Relaxed crystal structures

SrCo2V2O8 (I41/acd), relaxed in r2SCAN+U:
{"group": "I4_1/acd", "origin": 2, "cell": {"a": 12.267, "c": 8.429}, "sites": [["Sr", "8a", 0, 0.25, 0.375], ["Co", "16f", 0.1683, 0.4183, 0.125], ["V", "16e", 0.0792, 0, 0.25], ["O", "32g", 0.002, 0.0916, 0.6559], ["O", "32g", 0.1574, 0.0747, 0.3828]]}

BaCo2Nb2O8 (I41/acd), relaxed in r2SCAN+U:
{"group": "I4_1/acd", "origin": 2, "cell": {"a": 12.911, "c": 8.546}, "sites": [["Ba", "8a", 0, 0.25, 0.375], ["Co", "16f", 0.1663, 0.4163, 0.125], ["Nb", "16e", 0.0805, 0, 0.25], ["O", "32g", 0.0038, 0.0921, 0.6471], ["O", "32g", 0.163, 0.0774, 0.3868]]}

SrCo2Nb2O8 (I41/acd), relaxed in r2SCAN+U:
{"group": "I4_1/acd", "origin": 2, "cell": {"a": 12.779, "c": 8.478}, "sites": [["Sr", "8a", 0, 0.25, 0.375], ["Co", "16f", 0.1657, 0.4157, 0.125], ["Nb", "16e", 0.0794, 0, 0.25], ["O", "32g", 0.0035, 0.0959, 0.6484], ["O", "32g", 0.1626, 0.0792, 0.3863]]}

RaCo2V2O8 (I41/acd), relaxed in r2SCAN+U:
{"group": "I4_1/acd", "origin": 2, "cell": {"a": 12.55, "c": 8.457}, "sites": [["Ra", "8a", 0, 0.25, 0.375], ["Co", "16f", 0.1691, 0.4191, 0.125], ["V", "16e", 0.0804, 0, 0.25], ["O", "32g", 0.0019, 0.0851, 0.652], ["O", "32g", 0.1587, 0.0722, 0.3821]]}

BaCd2V2O8 (I41/acd), relaxed in r2SCAN+U:
{"group": "I4_1/acd", "origin": 2, "cell": {"a": 12.902, "c": 9.079}, "sites": [["Ba", "8a", 0, 0.25, 0.375], ["Cd", "16f", 0.1697, 0.4197, 0.125], ["V", "16e", 0.0778, 0, 0.25], ["O", "32g", -0.0012, 0.0895, 0.666], ["O", "32g", 0.1505, 0.07, 0.3759]]}

RaCd2V2O8 (I41/acd), relaxed in r2SCAN+U:
{"group": "I4_1/acd", "origin": 2, "cell": {"a": 13.005, "c": 9.049}, "sites": [["Ra", "8a", 0, 0.25, 0.375], ["Cd", "16f", 0.1697, 0.4197, 0.125], ["V", "16e", 0.0782, 0, 0.25], ["O", "32g", -0.0015, 0.0869, 0.6628], ["O", "32g", 0.1513, 0.07, 0.3749]]}

BaMg2(PO4)2 (I41/acd), relaxed in r2SCAN+U:
{"group": "I4_1/acd", "origin": 2, "cell": {"a": 12.024, "c": 8.169}, "sites": [["Ba", "8a", 0, 0.25, 0.375], ["Mg", "16f", 0.1683, 0.4183, 0.125], ["P", "16e", 0.0771, 0, 0.25], ["O", "32g", -0.0003, 0.0814, 0.658], ["O", "32g", 0.1517, 0.0661, 0.3715]]}
